Relaxed structures: Fd-3m ZrW2(110) on F-43m ZnS(110)

1 cell of ZrW2(110) on 2 of ZnS(110), with [1-10] along [001]; the film is strained by −0.2% and −0.2% in the plane and +0.2% along its normal. The learned potential PET-MAD placed the film on the substrate, for up to three pairs of terminations. DFT then relaxed up to 6 Å on each side of the interface, with the rest of the substrate held and the rest of the film rigid, and the same atoms of each slab alone.

The interface (20 S, 20 W, 20 Zn and 10 Zr atoms), relaxed in r2SCAN+rVV10:
70
Lattice="0 5.3705 0 -7.595 0 0 0 0 44.8" pbc="T T F"
S -3.799 4.121 6.863
S -0.002 4.121 6.863
Zn -5.699 3.067 7.428
Zn -1.902 3.067 7.428
Zn -7.593 5.366 8.803
Zn -3.796 5.366 8.803
S -5.695 1.343 8.905
S -1.898 1.343 8.905
Zn -5.695 2.696 10.811
Zn -1.898 2.696 10.811
S -7.594 4.047 10.762
S -3.796 4.047 10.762
Zn -3.798 0 12.682
Zn 0 0 12.682
S -5.696 1.343 12.682
S -1.899 1.343 12.682
Zn -5.696 2.685 14.581
Zn -1.899 2.685 14.581
S -3.798 4.028 14.581
S 0 4.028 14.581
Zn -3.798 0 16.479
Zn 0 0 16.479
S -5.696 1.343 16.479
S -1.899 1.343 16.479
Zn -5.696 2.685 18.378
Zn -1.899 2.685 18.378
S -3.798 4.028 18.378
S 0 4.028 18.378
Zn -7.574 0.04 20.242
S -1.929 1.288 20.251
S -5.69 1.362 20.282
Zn -3.849 5.33 20.313
Zn -1.993 2.757 21.979
S -0.003 3.951 22.05
Zn -5.619 2.669 22.22
S -3.809 4.104 22.271
S -5.439 1.002 23.967
Zn -0.48 4.758 24.116
S -2.183 2.072 24.28
Zn -3.634 4.711 24.79
W -7.246 2.128 24.96
W -1.542 0.722 26.166
Zr -4.331 2.107 26.172
W -1.588 3.51 26.188
Zr -6.295 4.79 26.289
W -7.202 2.118 27.494
W -3.437 4.815 27.479
Zr -2.443 2.13 28.848
W -5.301 0.784 28.865
W -5.309 3.47 28.86
Zr -0.59 4.812 28.868
W -7.207 2.13 30.207
W -3.413 4.815 30.225
W -1.51 0.788 31.562
Zr -4.357 2.131 31.561
W -1.509 3.473 31.561
Zr -6.256 4.816 31.563
W -7.199 2.131 32.89
W -3.399 4.816 32.9
W -5.28 0.774 34.252
Zr -2.465 2.128 34.285
W -5.282 3.483 34.254
Zr -0.588 4.814 34.263
W -7.2 2.13 35.535
W -3.404 4.814 35.699
Zr -4.432 2.132 36.828
Zr -6.338 4.814 36.813
W -1.538 0.767 36.918
W -1.533 3.491 36.926
W -7.227 2.131 37.992

The strained slab of Fd-3m ZrW2(110) alone (20 W and 10 Zr atoms), relaxed in r2SCAN+rVV10:
30
Lattice="0 5.3705 0 -7.595 0 0 0 0 25.92" pbc="T T F"
W -7.27 2.095 6.47
W -1.575 0.74 7.589
Zr -4.451 2.095 7.612
W -1.576 3.45 7.591
Zr -6.39 4.78 7.663
W -3.416 4.78 8.857
W -7.262 2.094 8.967
Zr -2.506 2.095 10.243
W -5.34 0.748 10.263
W -5.34 3.442 10.263
Zr -0.621 4.78 10.266
W -7.249 2.095 11.629
W -3.443 4.78 11.61
W -1.547 0.752 12.961
Zr -4.395 2.095 12.961
W -1.547 3.437 12.96
Zr -6.293 4.78 12.962
W -7.237 2.095 14.289
W -3.437 4.78 14.299
W -5.317 0.738 15.651
Zr -2.502 2.091 15.685
W -5.319 3.447 15.654
Zr -0.625 4.777 15.662
W -7.238 2.094 16.934
W -3.442 4.778 17.098
Zr -4.469 2.096 18.227
Zr -6.375 4.778 18.213
W -1.575 0.731 18.317
W -1.571 3.455 18.326
W -7.264 2.095 19.391

The interface (20 S, 20 W, 20 Zn and 10 Zr atoms), relaxed in r2SCAN+rVV10:
70
Lattice="0 5.3705 0 -7.595 0 0 0 0 44.8" pbc="T T F"
S -3.799 4.121 6.885
S -0.002 4.121 6.885
Zn -5.699 3.067 7.45
Zn -1.902 3.067 7.45
Zn -7.593 5.366 8.825
Zn -3.796 5.366 8.825
S -5.695 1.343 8.926
S -1.898 1.343 8.926
Zn -5.695 2.696 10.833
Zn -1.898 2.696 10.833
S -7.594 4.047 10.783
S -3.796 4.047 10.783
Zn -3.798 0 12.703
Zn 0 0 12.703
S -5.696 1.343 12.703
S -1.899 1.343 12.703
Zn -5.696 2.685 14.602
Zn -1.899 2.685 14.602
S -3.798 4.028 14.602
S 0 4.028 14.602
Zn -3.798 0 16.501
Zn 0 0 16.501
S -5.696 1.343 16.501
S -1.899 1.343 16.501
Zn -5.696 2.685 18.399
Zn -1.899 2.685 18.399
S -3.798 4.028 18.399
S 0 4.028 18.399
Zn -3.776 0.106 20.21
S -5.762 1.291 20.247
Zn -0.076 5.327 20.341
S -1.887 1.402 20.384
S -3.851 3.946 21.916
Zn -5.829 2.729 22.012
S -0.074 4.104 22.331
Zn -1.941 2.682 22.408
Zn -4.243 4.737 23.941
S -5.917 1.847 24.197
Zn -7.09 4.597 24.632
S -2.275 1.886 24.665
W -5.029 3.259 25.998
Zr -2.19 4.615 26.024
W -5.056 0.524 26.062
Zr -0.207 1.914 26.081
W -3.159 1.908 27.24
W -6.932 4.594 27.268
W -1.26 0.574 28.615
W -1.257 3.257 28.617
Zr -5.981 1.922 28.66
Zr -4.101 4.6 28.655
W -3.167 1.917 29.984
W -6.96 4.603 30.001
W -5.062 0.576 31.337
Zr -0.314 1.919 31.337
W -5.061 3.261 31.336
Zr -2.213 4.604 31.338
W -3.163 1.92 32.685
W -6.96 4.604 32.684
W -1.261 0.574 34.022
W -1.263 3.26 34.023
Zr -6.009 1.917 34.064
Zr -4.111 4.602 34.064
W -3.151 1.917 35.38
W -6.967 4.602 35.38
Zr -0.305 1.916 36.666
Zr -2.218 4.602 36.668
W -5.064 0.567 36.793
W -5.057 3.251 36.79
W -3.054 1.911 37.845
W -7.064 4.598 37.846

The strained slab of Fd-3m ZrW2(110) alone (20 W and 10 Zr atoms), relaxed in r2SCAN+rVV10:
30
Lattice="0 5.3705 0 -7.595 0 0 0 0 25.6" pbc="T T F"
W -5.293 0.786 6.902
Zr -0.487 2.129 6.915
W -5.291 3.471 6.902
Zr -2.502 4.814 6.915
W -3.413 2.129 8.119
W -7.171 4.814 8.118
W -1.495 0.787 9.468
Zr -6.22 2.129 9.467
W -1.494 3.472 9.468
Zr -4.364 4.814 9.468
W -3.39 2.129 10.838
W -7.194 4.814 10.838
W -5.293 0.786 12.17
Zr -0.545 2.13 12.17
W -5.292 3.471 12.169
Zr -2.443 4.814 12.171
W -3.394 2.13 13.518
W -7.19 4.814 13.517
W -1.492 0.784 14.855
Zr -6.24 2.127 14.897
W -1.494 3.47 14.857
Zr -4.342 4.812 14.897
W -3.382 2.127 16.214
W -7.198 4.812 16.213
Zr -0.536 2.127 17.499
Zr -2.449 4.812 17.501
W -5.295 0.777 17.626
W -5.287 3.462 17.624
W -3.285 2.122 18.678
W -7.295 4.808 18.679

The interface (20 S, 20 W, 20 Zn and 10 Zr atoms), relaxed in r2SCAN+rVV10:
70
Lattice="0 5.3705 0 -7.595 0 0 0 0 44.8" pbc="T T F"
S -3.799 4.121 7.261
S -0.002 4.121 7.261
Zn -5.699 3.067 7.826
Zn -1.902 3.067 7.826
Zn -7.593 5.366 9.201
Zn -3.796 5.366 9.201
S -5.695 1.343 9.303
S -1.898 1.343 9.303
Zn -5.695 2.696 11.209
Zn -1.898 2.696 11.209
S -7.594 4.047 11.16
S -3.796 4.047 11.16
Zn -3.798 0 13.08
Zn 0 0 13.08
S -5.696 1.343 13.08
S -1.899 1.343 13.08
Zn -5.696 2.685 14.979
Zn -1.899 2.685 14.979
S -3.798 4.028 14.979
S 0 4.028 14.979
Zn -3.798 0 16.877
Zn 0 0 16.877
S -5.696 1.343 16.877
S -1.899 1.343 16.877
Zn -5.696 2.685 18.776
Zn -1.899 2.685 18.776
S -3.798 4.028 18.776
S 0 4.028 18.776
S -5.704 1.268 20.572
Zn -3.748 0.01 20.68
S -1.882 1.365 20.731
Zn -0.036 5.333 20.731
Zn -5.697 2.81 22.235
S -3.775 4.04 22.577
Zn -1.883 2.676 22.675
S -0.018 4.058 22.722
S -5.66 1.314 24.081
Zn -4.399 4.935 24.748
S -1.776 1.438 24.797
Zn -6.638 3.192 24.91
W -7.5 0.182 25.657
W -3.646 2.649 25.735
W -5.572 1.406 26.935
Zr -2.667 0.014 27
Zr -0.852 2.778 27.024
W -5.544 4.11 27.025
W -7.456 0.074 28.28
W -3.647 2.722 28.299
Zr -4.6 0.05 29.648
Zr -6.498 2.742 29.645
W -1.75 1.397 29.663
W -1.752 4.085 29.676
W -7.447 0.053 31.007
W -3.648 2.737 31.006
Zr -2.699 0.052 32.354
W -5.548 1.395 32.353
Zr -0.8 2.738 32.352
W -5.547 4.08 32.352
W -7.446 0.053 33.686
W -3.644 2.738 33.684
Zr -4.621 0.05 35.051
W -1.746 1.395 35.069
Zr -6.47 2.735 35.052
W -1.748 4.079 35.07
W -3.639 2.739 36.449
W -7.443 0.053 36.455
Zr -2.745 0.054 37.552
W -5.542 1.397 37.602
Zr -0.747 2.739 37.552
W -5.54 4.078 37.602

The strained slab of Fd-3m ZrW2(110) alone (20 W and 10 Zr atoms), relaxed in r2SCAN+rVV10:
30
Lattice="0 5.3705 0 -7.595 0 0 0 0 25.6" pbc="T T F"
W -7.501 0.043 6.905
W -3.532 2.726 6.905
W -5.515 1.386 7.987
W -5.518 4.071 7.988
Zr -2.666 0.041 8.096
Zr -0.772 2.726 8.096
W -7.421 0.042 9.376
W -3.612 2.727 9.376
Zr -4.574 0.042 10.716
Zr -6.459 2.728 10.716
W -1.72 1.385 10.764
W -1.719 4.07 10.765
W -7.416 0.044 12.084
W -3.617 2.727 12.082
Zr -2.668 0.042 13.43
W -5.517 1.385 13.429
Zr -0.769 2.728 13.429
W -5.516 4.07 13.428
W -7.416 0.043 14.762
W -3.613 2.728 14.761
Zr -4.59 0.04 16.128
W -1.716 1.385 16.146
Zr -6.439 2.725 16.129
W -1.717 4.069 16.146
W -7.412 0.043 17.532
W -3.609 2.729 17.525
Zr -2.714 0.045 18.628
Zr -0.717 2.729 18.629
W -5.511 1.387 18.678
W -5.509 4.068 18.679
